Relaxed structures from a DFT study of the Σ9 (111)/(-1-15)[1-10] asymmetric tilt grain boundary in rock-salt TiN

They can include metastable forms and reference structures, such as a clean host or a free molecule. Learned potentials proposed many of the starting structures, and made any amorphous part.

One form of the boundary (32 N and 32 Ti atoms), relaxed in r2SCAN:
64
Lattice="2.9926 0 0 1.4963 7.775 0.001 0 -1.5367 27.9589" pbc="T T T"
N 0 0 0
N 2.993 5.178 0.017
Ti 1.496 0.86 1.18
Ti 2.993 3.444 1.225
Ti 1.496 6.032 1.239
N 2.993 1.733 2.398
N 2.993 6.901 2.449
N 1.496 4.329 2.471
Ti 2.993 0.038 3.616
Ti 1.496 2.603 3.649
Ti 2.993 5.113 3.811
N 2.993 3.403 4.815
N 1.496 0.88 4.853
N 1.496 6.08 4.893
Ti 2.993 1.829 5.956
Ti 2.993 7.001 5.987
N 2.993 -0.15 7.314
Ti 1.496 1.028 8.132
N 2.993 2.472 8.162
Ti 1.496 3.84 8.795
N 2.993 5.261 9.029
Ti 1.496 6.629 9.478
N 1.496 0.354 9.958
Ti 2.993 1.829 10.37
N 1.496 3.284 10.704
Ti 2.993 4.716 11.154
N 1.496 6.145 11.521
Ti 1.496 -0.19 11.913
N 2.993 1.238 12.381
Ti 1.496 2.698 12.737
N 2.993 4.126 13.185
Ti 1.496 5.57 13.559
N 1.496 -0.767 13.98
Ti 2.993 0.672 14.4
N 1.496 2.116 14.775
Ti 2.993 3.544 15.222
N 1.496 5.004 15.578
Ti 2.993 6.432 16.046
N 2.993 0.097 16.439
Ti 1.496 1.526 16.805
N 2.993 2.958 17.255
Ti 1.496 4.413 17.589
N 2.993 5.888 18.001
Ti 2.993 -0.388 18.482
N 1.496 0.981 18.93
Ti 2.993 2.402 19.164
N 1.496 3.769 19.797
Ti 2.993 5.214 19.827
N 1.496 6.392 20.645
Ti 1.496 -0.759 21.972
Ti 1.496 4.413 22.003
N 2.993 0.162 23.066
N 1.496 2.839 23.144
N 2.993 5.362 23.106
Ti 1.496 1.129 24.148
Ti 2.993 3.638 24.31
Ti 1.496 6.204 24.343
N 1.496 -0.659 25.511
N 2.993 1.913 25.488
N 1.496 4.509 25.561
Ti 2.993 0.21 26.72
Ti 1.496 2.798 26.734
Ti 2.993 5.382 26.779
N 1.496 1.064 27.942

One form of the boundary (32 N and 32 Ti atoms), relaxed in r2SCAN:
64
Lattice="2.9926 0 0 1.4963 7.775 0.0026 -1.4963 2.8082 27.1141" pbc="T T T"
Ti 1.496 0 0
Ti 2.993 2.612 0.008
N 2.993 0.87 1.219
N 1.496 3.458 1.239
N 2.993 6.036 1.206
Ti 1.496 1.734 2.443
Ti 1.496 6.89 2.42
Ti 2.993 4.312 2.479
N 2.993 7.78 3.592
N 2.993 2.615 3.705
N 1.496 5.164 3.681
Ti 0 0.844 4.836
Ti 2.993 6.115 4.811
Ti 1.496 3.428 5.058
N 1.496 1.585 6.002
N 1.496 7.002 6.007
N 2.993 4.405 6.252
Ti 1.496 5.471 7.124
Ti 0 0.94 7.56
N 1.496 2.179 8.379
Ti 2.993 3.535 8.777
N 1.496 5.004 9.103
Ti 2.993 6.457 9.554
N 1.496 7.885 9.788
Ti 1.496 1.469 10.276
N 0 2.983 10.712
Ti 1.496 4.454 11.111
N 2.993 5.87 11.53
Ti 1.496 7.32 11.922
N 2.993 8.752 12.344
Ti 0 2.412 12.74
N 1.496 3.85 13.156
Ti 2.993 5.296 13.557
N 1.496 6.742 13.957
Ti 2.993 8.18 14.373
N 0 1.84 14.769
Ti 1.496 3.272 15.191
N 0 4.722 15.584
Ti 1.496 6.138 16.002
N 2.993 7.609 16.402
Ti 1.496 9.123 16.837
N 1.496 2.707 17.325
Ti 0 4.135 17.559
N 1.496 5.589 18.01
Ti 0 7.057 18.336
N 1.496 8.413 18.735
Ti 2.993 9.652 19.553
Ti 1.496 5.122 19.989
N 0 6.187 20.861
N 1.496 3.59 21.106
N 1.496 9.007 21.111
Ti 1.496 7.164 22.055
Ti 0 4.477 22.302
Ti 2.993 9.748 22.277
N 1.496 5.428 23.433
N 0 7.977 23.408
N 0 2.812 23.521
Ti 0 6.281 24.634
Ti 1.496 3.702 24.693
Ti 1.496 8.859 24.67
N 0 4.557 25.907
N 1.496 7.134 25.874
N 0 9.722 25.894
Ti 0 7.98 27.106

One form of the boundary (33 N and 33 Ti atoms), relaxed in r2SCAN:
66
Lattice="2.9926 0 0 1.4963 7.775 0.0013 0 3.5647 28.3513" pbc="T T T"
N 0 0 0
N 1.496 2.598 0.02
Ti 1.496 0.871 1.221
Ti 2.993 3.463 1.222
Ti 1.496 6.017 1.195
N 2.993 1.747 2.447
N 2.993 6.901 2.39
N 1.496 4.317 2.476
Ti 1.496 7.784 3.639
Ti 2.993 5.25 3.695
Ti 1.496 2.566 3.766
N 1.496 0.804 4.673
N 1.496 6.123 4.949
N 2.993 3.483 4.962
Ti 1.496 4.347 6.034
Ti 2.993 7.142 5.996
N 2.993 8.516 7.366
Ti 2.993 2.03 7.733
N 1.496 3.561 7.97
Ti 2.993 5 8.542
N 1.496 6.388 8.919
Ti 2.993 7.758 9.255
N 2.993 1.508 9.664
Ti 1.496 2.971 10.044
N 2.993 4.38 10.508
Ti 1.496 5.815 10.953
N 2.993 7.262 11.33
Ti 1.496 8.703 11.721
N 1.496 2.364 12.117
Ti 2.993 3.779 12.548
N 1.496 5.236 12.966
Ti 2.993 6.686 13.369
N 1.496 8.125 13.761
Ti 1.496 1.785 14.175
N 2.993 3.22 14.589
Ti 1.496 4.658 14.982
N 2.993 6.108 15.384
Ti 1.496 7.565 15.803
N 2.993 8.981 16.234
Ti 2.993 2.642 16.629
N 1.496 4.082 17.021
Ti 2.993 5.529 17.398
N 1.496 6.964 17.843
Ti 2.993 8.373 18.307
N 1.496 9.836 18.687
Ti 1.496 3.586 19.096
N 2.993 4.956 19.432
Ti 1.496 6.345 19.808
N 2.993 7.783 20.381
Ti 1.496 9.314 20.618
N 1.496 2.828 20.985
Ti 2.993 6.997 22.316
Ti 1.496 4.202 22.354
N 2.993 5.221 23.402
N 1.496 7.861 23.389
N 2.993 10.54 23.678
Ti 2.993 8.778 24.585
Ti 2.993 3.56 24.711
Ti 1.496 6.094 24.655
N 2.993 7.027 25.874
N 1.496 9.597 25.904
N 1.496 4.444 25.96
Ti 1.496 7.882 27.129
Ti 2.993 10.474 27.13
Ti 2.993 5.327 27.156
N 2.993 8.747 28.331

One form of the boundary (64 N and 64 Ti atoms), relaxed in r2SCAN:
128
Lattice="5.9852 0 -0.0001 1.4963 7.775 0.0012 -1.4943 3.4318 27.3994" pbc="T T T"
N 4.491 0 0.001
N 5.986 2.592 0.003
N 4.489 5.188 0.002
Ti 2.99 0.853 1.213
Ti 5.987 0.855 1.22
Ti 1.499 3.447 1.226
Ti 4.488 3.427 1.199
Ti 2.992 6.063 1.193
Ti 5.986 6.055 1.189
N 2.977 4.31 2.418
N 6.002 4.318 2.409
N 1.497 6.921 2.449
N 4.489 6.918 2.435
N 1.498 1.722 2.467
N 4.487 1.726 2.466
Ti 4.487 5.139 3.591
Ti 2.99 2.61 3.702
Ti 5.991 2.643 3.695
Ti 1.498 5.222 3.69
Ti 2.974 7.774 3.749
Ti 6.005 7.774 3.744
N 3.065 6.015 4.724
N 5.912 6.018 4.721
N 1.497 3.526 4.94
N 4.49 3.492 4.903
N 2.993 0.834 5.004
N 0.002 0.875 4.959
Ti 4.508 1.764 6.047
Ti 3.014 4.465 6.029
Ti 5.965 4.467 6.024
Ti 1.481 1.767 6.052
Ti 4.489 6.779 6.156
N 2.997 5.996 7.273
N 5.984 6.001 7.272
Ti 1.503 7.332 7.616
N 1.468 1.106 7.959
N 4.524 1.107 7.959
Ti 2.995 2.467 8.482
Ti 0.003 2.557 8.515
N 4.487 3.914 8.846
N 1.5 3.92 8.858
Ti 3.019 5.326 9.143
Ti 5.958 5.357 9.136
N 1.498 6.793 9.576
N 4.491 6.759 9.707
Ti 3.027 8.209 9.922
Ti 5.954 8.213 9.927
N 0.004 1.873 10.43
N 2.993 1.874 10.435
Ti 1.502 3.325 10.888
Ti 4.487 3.323 10.88
N 2.996 4.768 11.254
N 5.984 4.762 11.26
Ti 1.498 6.204 11.641
Ti 4.488 6.175 11.685
N 2.992 7.629 12.048
N 5.988 7.629 12.049
Ti 4.49 9.042 12.462
Ti 1.499 9.072 12.454
N 1.497 2.723 12.908
N 4.489 2.724 12.908
Ti -0.001 4.172 13.294
Ti 2.995 4.164 13.281
N 1.499 5.613 13.671
N 4.488 5.599 13.728
Ti 2.992 7.048 14.118
Ti 5.988 7.039 14.105
N 1.497 8.488 14.491
N 4.489 8.489 14.49
Ti 4.488 2.139 14.944
Ti 1.497 2.169 14.937
N -0.001 3.582 15.35
N 2.994 3.583 15.351
Ti 1.498 5.036 15.714
Ti 4.489 5.007 15.758
N 0.003 6.449 16.138
N 2.991 6.444 16.145
Ti 1.499 7.888 16.519
Ti 4.484 7.887 16.511
N 2.994 9.338 16.964
N 5.983 9.338 16.969
Ti 0.033 2.998 17.471
Ti 2.96 3.002 17.477
N 1.496 4.452 17.692
N 4.489 4.418 17.823
Ti 0.029 5.854 18.263
Ti 2.968 5.885 18.256
N 4.487 7.291 18.541
N 1.5 7.297 18.553
Ti 2.992 8.744 18.917
Ti 5.983 8.655 18.884
N 1.463 10.104 19.44
N 4.518 10.105 19.44
Ti 4.484 3.879 19.783
N 0.002 5.211 20.126
N 2.989 5.215 20.125
Ti 1.497 4.433 21.242
Ti 4.506 9.444 21.347
Ti 0.021 6.744 21.375
Ti 2.972 6.747 21.369
Ti 1.479 9.447 21.352
N 5.984 10.336 22.44
N 2.993 10.377 22.395
N 1.497 7.719 22.496
N 4.49 7.685 22.458
N 0.075 5.194 22.677
N 2.921 5.196 22.674
Ti 3.012 3.437 23.65
Ti -0.019 3.437 23.655
Ti 4.489 5.989 23.709
Ti -0.004 8.569 23.704
Ti 2.997 8.602 23.697
Ti 1.5 6.072 23.808
N 4.489 4.29 24.95
N 1.5 9.485 24.932
N 4.488 9.49 24.932
N 1.498 4.293 24.964
N -0.015 6.893 24.99
N 3.01 6.901 24.981
Ti 2.995 5.148 26.205
Ti 0 5.156 26.21
Ti 1.499 7.785 26.2
Ti 4.488 7.764 26.173
Ti 0 10.356 26.179
Ti 2.997 10.358 26.186
N -0.001 3.436 27.396
N 1.498 6.023 27.397
N 0.001 8.62 27.396

One form of the boundary (37 N and 37 Ti atoms), relaxed in r2SCAN:
74
Lattice="2.9926 0 0 1.4963 7.775 0.0007 -1.4963 -1.3136 31.8727" pbc="T T T"
N 2.244 1.299 -0.002
N 0.748 3.888 0
N 2.244 6.479 0.002
Ti 0.748 2.16 1.218
Ti 2.244 4.753 1.201
Ti 3.741 7.357 1.202
N 0.748 0.432 2.448
N 2.244 3.028 2.447
N 3.741 5.61 2.436
Ti 2.244 1.317 3.689
Ti 0.748 3.853 3.691
Ti 2.244 6.475 3.656
N 0.748 2.166 4.93
N 2.244 4.726 4.886
N 3.741 7.367 4.856
Ti 0.748 0.344 6.019
Ti 2.244 3.118 6.146
Ti 3.741 5.672 6.07
N 2.244 6.559 7.211
N 0.748 3.88 7.378
Ti 2.244 4.917 8.413
N 3.741 6.067 9.266
Ti 0.748 -0.322 9.406
N 2.244 1.103 9.81
Ti 0.748 2.453 10.305
N 2.244 3.942 10.522
Ti 0.748 5.35 11.068
N 2.244 6.85 11.45
Ti 2.244 0.484 11.882
N 0.748 1.944 12.246
Ti 2.244 3.384 12.676
N 0.748 4.81 13.102
Ti 2.244 6.252 13.508
N 2.244 -0.084 13.908
Ti 0.748 1.371 14.278
N 2.244 2.8 14.716
Ti 0.748 4.241 15.106
N 2.244 5.676 15.548
Ti -0.748 -0.655 15.936
N 0.748 0.789 16.325
Ti 2.244 2.223 16.767
N 0.748 3.664 17.157
Ti 2.244 5.094 17.595
N 0.748 6.548 17.964
Ti 0.748 0.212 18.365
N 2.244 1.654 18.771
Ti 0.748 3.081 19.197
N 2.244 4.521 19.627
Ti 0.748 5.98 19.99
N 0.748 -0.386 20.423
Ti 2.244 1.115 20.805
N 0.748 2.523 21.351
Ti 2.244 4.012 21.567
N 0.748 5.361 22.063
Ti 2.244 6.787 22.467
N -0.748 0.398 22.607
Ti 0.748 1.547 23.46
N 2.244 2.584 24.495
N 0.748 -0.095 24.662
Ti 0.748 3.346 25.727
Ti -0.748 0.793 25.803
Ti 2.244 6.12 25.854
N 2.244 4.298 26.942
N -0.748 -0.903 27.017
N 0.748 1.738 26.986
Ti 0.748 -0.011 28.217
Ti 2.244 2.611 28.182
Ti 0.748 5.147 28.184
N -0.748 0.855 29.436
N 0.748 3.437 29.426
N 2.244 6.032 29.425
Ti -0.748 -0.892 30.671
Ti 0.748 1.712 30.672
Ti 2.244 4.305 30.655

The cleaved cell (6 N and 6 Ti atoms, net moment 0.6 μB), relaxed in r2SCAN with forces of up to 0.11 eV/Å left:
12
Lattice="2.9926 0 0 -1.4963 2.5917 0 0 0 27.6607" pbc="T T F"
Ti 0.001 1.727 7.271
N -1.496 2.591 8.388
Ti 1.497 0.864 9.608
N 0.001 1.727 10.851
Ti -1.496 2.591 12.101
N 1.497 0.864 13.282
Ti 0.001 1.727 14.501
N -1.496 2.591 15.743
Ti 1.497 0.864 16.971
N 0.001 1.727 18.092
Ti -1.496 2.591 19.634
N 1.497 0.864 20.39
